Relaxed surfaces of RuSSe (P213)

Miller indices refer to the conventional cell with roughly a = 5.8 Å. A slab's termination, or an adsorbate's site, needn't be the most stable one. Unless it was free, the lattice is the bulk crystal's, which may come from another functional.

A (100) slab (8 Ru, 8 S and 8 Se atoms), relaxed in r2SCAN:
24
Lattice="5.8035 0 0 0 5.8035 0 0 0 24.4928" pbc="T T F"
Se 2.191 0.693 7.204
S 0.673 3.601 7.307
Ru 5.791 5.684 7.967
Ru 2.788 2.888 8.051
Se 5.103 2.188 8.537
S 3.562 5.109 8.538
S 2.226 2.247 10.109
Se 0.688 5.141 10.122
Ru 2.95 0.077 10.745
Ru 0.041 2.877 10.837
S 5.128 0.7 11.479
Se 3.587 3.616 11.49
Se 2.216 0.714 13.003
S 0.675 3.602 13.014
Ru 2.854 2.979 13.747
Ru 5.763 5.779 13.656
Se 5.115 2.239 14.371
S 3.577 5.149 14.384
S 2.242 2.207 15.955
Se 0.701 5.09 15.956
Ru 3.016 5.79 16.441
Ru 0.013 2.782 16.525
S 5.131 0.699 17.186
Se 3.612 3.595 17.289

A (110) slab (12 Ru, 12 S and 12 Se atoms), relaxed in r2SCAN:
36
Lattice="5.8035 0 0 0 8.2074 0 0 0 26.8925" pbc="T T F"
S 5.506 6.187 7.4
Se 2.324 5.061 8.25
S 3.627 3.179 8.362
Ru 5.711 4.242 8.368
Ru 5.779 8.04 8.489
Se 3.424 8.198 9.077
Se 0.719 2.069 9.358
Ru 2.971 2.127 10.359
Se 5.071 5.188 10.418
Ru 2.8 6.154 10.42
S 0.613 7.123 10.415
S 5.121 2.043 11.316
S 2.216 4.103 11.461
Ru 5.734 0.006 12.355
Se 2.205 0.97 12.402
Ru 0.023 4.022 12.42
S 3.537 7.271 12.396
Se 3.558 4.105 13.382
Se 0.656 6.154 13.511
Se 5.107 1.081 14.491
Ru 2.832 2.046 14.538
S 0.635 2.989 14.496
Ru 2.925 6.238 14.473
S 5.118 6.157 15.431
S 2.22 0.009 15.577
S 3.515 3.136 16.477
Ru 5.702 4.105 16.472
Se 2.169 5.072 16.474
Ru 0.069 8.133 16.533
Se 3.621 8.19 17.535
Se 0.522 2.061 17.816
Ru 2.877 2.219 18.404
Ru 2.809 6.018 18.525
S 0.725 7.08 18.531
Se 5.225 5.198 18.643
S 2.604 4.072 19.492

A (201) slab (16 Ru, 16 S and 16 Se atoms), relaxed in r2SCAN:
48
Lattice="5.8035 0 0 0 12.9771 0 0 0 24.3059" pbc="T T F"
S 5.666 12.063 7.329
S 0.7 8.596 7.369
Ru 5.782 1.211 7.822
Se 0.743 3.526 7.931
Se 5.105 6.846 7.9
Ru 2.851 7.779 7.893
Se 3.457 1.612 8.331
Se 2.246 11.295 8.506
Ru 5.717 10.374 8.819
Ru 2.942 3.998 8.967
S 3.531 9.428 9.241
S 2.214 6.192 9.363
S 5.141 4.208 9.784
S 0.6 0.913 9.922
Ru 2.786 0.003 10.217
Ru 0.043 6.432 10.258
Se 5.046 12.031 10.501
Se 0.646 8.782 10.617
Se 2.221 3.524 11.179
Se 3.589 6.797 11.177
Ru 5.752 2.573 11.421
Ru 2.911 9.145 11.507
S 3.564 1.686 11.761
S 2.195 11.39 11.871
S 5.097 9.373 12.435
S 0.662 6.1 12.545
Ru 0.009 11.619 12.799
Ru 2.85 5.213 12.885
Se 0.687 0.99 13.129
Se 5.123 4.262 13.127
Se 3.548 11.981 13.689
Se 2.144 8.732 13.805
Ru 2.945 1.355 14.048
Ru 5.688 7.783 14.089
S 3.502 6.873 14.384
S 2.239 3.578 14.522
S 5.116 1.594 14.943
S 0.629 11.336 15.065
Ru 0.04 3.789 15.339
Ru 2.815 10.389 15.487
Se 5.148 9.468 15.8
Se 0.555 6.174 15.975
Ru 5.752 0.007 16.413
Se 2.203 0.941 16.406
Se 3.644 4.26 16.375
Ru 2.88 6.575 16.484
S 3.602 12.167 16.937
S 2.764 8.701 16.977

A (210) slab (32 Ru, 32 S and 32 Se atoms), relaxed in r2SCAN with the first 44 atoms held:
96
Lattice="11.6071 0 0 0 12.9771 0 0 0 24.8431" pbc="T T F"
Se 3.586 6.183 10.743
Se 9.389 6.183 10.743
S 5.135 12.678 10.723
S 10.939 12.678 10.723
Se 5.12 2.976 10.818
Se 10.923 2.976 10.818
S 3.57 9.485 10.825
S 9.374 9.485 10.825
Ru 5.757 10.402 11.062
Ru 11.561 10.402 11.062
Ru 2.855 3.872 11.186
Ru 8.659 3.872 11.186
S 0.668 4.79 11.423
S 6.472 4.79 11.423
Se 2.218 11.299 11.43
Se 8.022 11.299 11.43
S 2.233 1.597 11.525
S 8.037 1.597 11.525
Se 0.684 8.092 11.504
Se 6.487 8.092 11.504
Ru 0.046 1.236 12.401
Ru 5.85 1.236 12.401
Ru 2.948 7.848 12.442
Ru 8.752 7.848 12.442
Se 3.586 0.992 13.339
Se 9.389 0.992 13.339
S 5.135 7.487 13.318
S 10.939 7.487 13.318
S 3.57 4.294 13.42
S 9.374 4.294 13.42
Se 5.12 10.762 13.413
Se 10.923 10.762 13.413
Ru 5.757 5.212 13.657
Ru 11.561 5.212 13.657
Ru 2.855 11.659 13.781
Ru 8.659 11.659 13.781
Se 2.218 6.108 14.025
Se 8.022 6.108 14.025
S 0.668 12.576 14.018
S 6.472 12.576 14.018
Se 0.684 2.901 14.1
Se 6.487 2.901 14.1
S 2.233 9.383 14.12
S 8.037 9.383 14.12
Ru 0.375 11.49 7.513
Ru 2.643 5.182 7.564
S 0.15 4.901 7.977
Se 2.9 11.387 7.961
S 4.908 4.914 8.14
Se 9.57 11.384 8.077
S 3.667 1.697 8.231
Se 5.139 8.235 8.157
Se 10.882 8.162 8.164
S 9.378 1.79 8.253
Ru 11.544 2.615 8.541
Ru 5.698 2.688 8.598
Ru 2.875 9.031 8.676
Ru 8.71 9.11 8.73
Se 8.047 3.575 8.763
S 6.472 9.978 8.831
Se 0.685 0.354 8.947
Se 6.503 0.386 8.877
Se 2.229 3.336 8.918
S 0.664 9.843 8.948
S 2.222 6.821 9.011
S 7.985 6.912 8.988
Ru 5.825 6.422 9.747
Ru 2.919 0.09 9.833
Ru 8.761 0.069 9.804
Ru 0.101 6.458 9.797
Ru 0.023 8.979 15.003
Ru 5.858 9.023 15.037
Ru 2.999 2.621 15.05
Ru 8.731 2.66 15.075
S 5.114 2.229 15.833
S 10.91 2.211 15.852
Se 5.133 5.742 15.909
Se 9.411 8.681 15.89
S 9.369 12.188 15.886
Se 3.564 8.751 15.96
S 3.585 12.099 16.015
Ru 11.577 0.017 16.126
Se 10.939 5.511 16.081
Ru 5.834 0.003 16.166
Ru 2.839 6.439 16.27
Ru 8.573 6.41 16.29
S 0.666 7.291 16.583
S 6.541 7.387 16.641
Se 2.245 0.852 16.661
Se 8.004 0.91 16.715
S 7.819 4.188 16.74
S 3.067 4.168 16.845
Se 6.639 10.689 16.789
Se 11.598 10.65 16.871
Ru 5.507 3.894 17.273
Ru 9.091 10.536 17.315
